Relaxed structures from a DFT study of these cases:
- Si in place of one Ti atom 1.3 Å below the Al-terminated γ-TiAl(110) surface; indices of the four-atom cell
- Si in place of one Ti atom 4.2 Å below the Al-terminated γ-TiAl(110) surface; indices of the four-atom cell

They can include metastable forms, forms that only their symmetry keeps from distorting, and reference structures, such as a clean host or a free molecule. Many lattices were held, and may come from another functional. Learned potentials proposed many of the starting structures, and made any amorphous part.

A slab (30 Al, 1 Si and 23 Ti atoms), relaxed in rev-vdW-DF2 with the first 18 atoms held:
54
Lattice="8.5959 0 0 -2.7507 7.9604 0 0 0 24.7" pbc="T T F"
Al 4.298 0 5.5
Al -0.459 1.327 5.5
Al 3.381 2.654 5.5
Al -1.375 3.98 5.5
Al 2.464 5.307 5.5
Al -2.292 6.634 5.5
Ti 1.92 0.663 6.904
Ti 5.759 1.99 6.904
Ti 1.003 3.317 6.904
Ti 4.842 4.644 6.904
Ti 0.086 5.97 6.904
Ti 3.925 7.297 6.904
Al 4.298 0 8.307
Al -0.459 1.327 8.307
Al 3.381 2.654 8.307
Al -1.375 3.98 8.307
Al 2.464 5.307 8.307
Al -2.292 6.634 8.307
Ti 1.919 0.662 9.713
Ti 5.773 1.993 9.735
Ti 4.829 4.641 9.735
Ti 0.087 5.972 9.714
Ti 3.925 7.297 9.717
Ti 1.003 3.317 9.76
Al 4.294 0.007 11.111
Al -0.451 1.337 11.119
Al 3.375 2.652 11.126
Al -1.369 3.982 11.126
Al 2.457 5.296 11.119
Al -2.288 6.627 11.111
Ti 1.898 0.668 12.472
Ti 5.802 1.999 12.512
Ti 4.8 4.634 12.512
Ti 0.108 5.965 12.473
Ti 3.925 7.297 12.465
Ti 1.003 3.317 12.673
Al 8.103 1.312 13.921
Al 3.404 2.673 13.908
Al 7.198 3.96 13.908
Al 2.499 5.321 13.922
Al -2.257 6.65 13.889
Al 1.512 7.944 13.889
Ti 1.879 0.825 15.275
Ti 5.621 1.948 15.339
Ti 4.98 4.685 15.339
Ti 0.127 5.807 15.276
Ti 3.926 7.296 15.303
Si 1.003 3.316 15.559
Al 8.053 1.333 16.642
Al 2.549 5.3 16.643
Al -2.195 6.699 16.611
Al 1.449 7.894 16.611
Al 3.42 2.754 16.658
Al 7.181 3.879 16.658

A slab (30 Al, 1 Si and 23 Ti atoms), relaxed in rev-vdW-DF2 with the first 18 atoms held:
54
Lattice="8.5959 0 0 -2.7507 7.9604 0 0 0 24.7" pbc="T T F"
Al 4.298 0 5.5
Al -0.459 1.327 5.5
Al 3.381 2.654 5.5
Al -1.375 3.98 5.5
Al 2.464 5.307 5.5
Al -2.292 6.634 5.5
Ti 1.92 0.663 6.904
Ti 5.759 1.99 6.904
Ti 1.003 3.317 6.904
Ti 4.842 4.644 6.904
Ti 0.086 5.97 6.904
Ti 3.925 7.297 6.904
Al 4.298 0 8.307
Al -0.459 1.327 8.307
Al 3.381 2.654 8.307
Al -1.375 3.98 8.307
Al 2.464 5.307 8.307
Al -2.292 6.634 8.307
Ti 1.951 0.667 9.727
Ti 0.972 3.313 9.727
Ti 4.854 4.651 9.698
Ti 0.086 5.97 9.709
Ti 3.914 7.289 9.698
Ti 5.759 1.99 9.882
Al -0.434 1.344 11.1
Al 3.357 2.635 11.1
Al -1.346 3.993 11.116
Al 2.486 5.323 11.108
Al 6.281 6.617 11.108
Al 1.518 7.947 11.116
Ti 1.822 0.632 12.488
Si 5.759 1.99 12.483
Ti 1.1 3.347 12.488
Ti 4.867 4.493 12.492
Ti 0.086 5.97 12.498
Ti 3.9 7.446 12.492
Al -0.421 1.342 13.904
Al 3.343 2.637 13.904
Al -1.342 4.007 13.893
Al 2.477 5.319 13.91
Al 6.29 6.62 13.91
Al 1.513 7.932 13.893
Ti 5.759 1.989 15.101
Ti 1.967 0.671 15.339
Ti 0.955 3.308 15.339
Ti 4.848 4.667 15.332
Ti 3.919 7.272 15.332
Ti 0.086 5.97 15.378
Al 4.336 0.03 16.616
Al 8.096 1.318 16.604
Al 3.421 2.662 16.604
Al 7.182 3.949 16.617
Al 2.47 5.295 16.64
Al 6.297 6.645 16.641
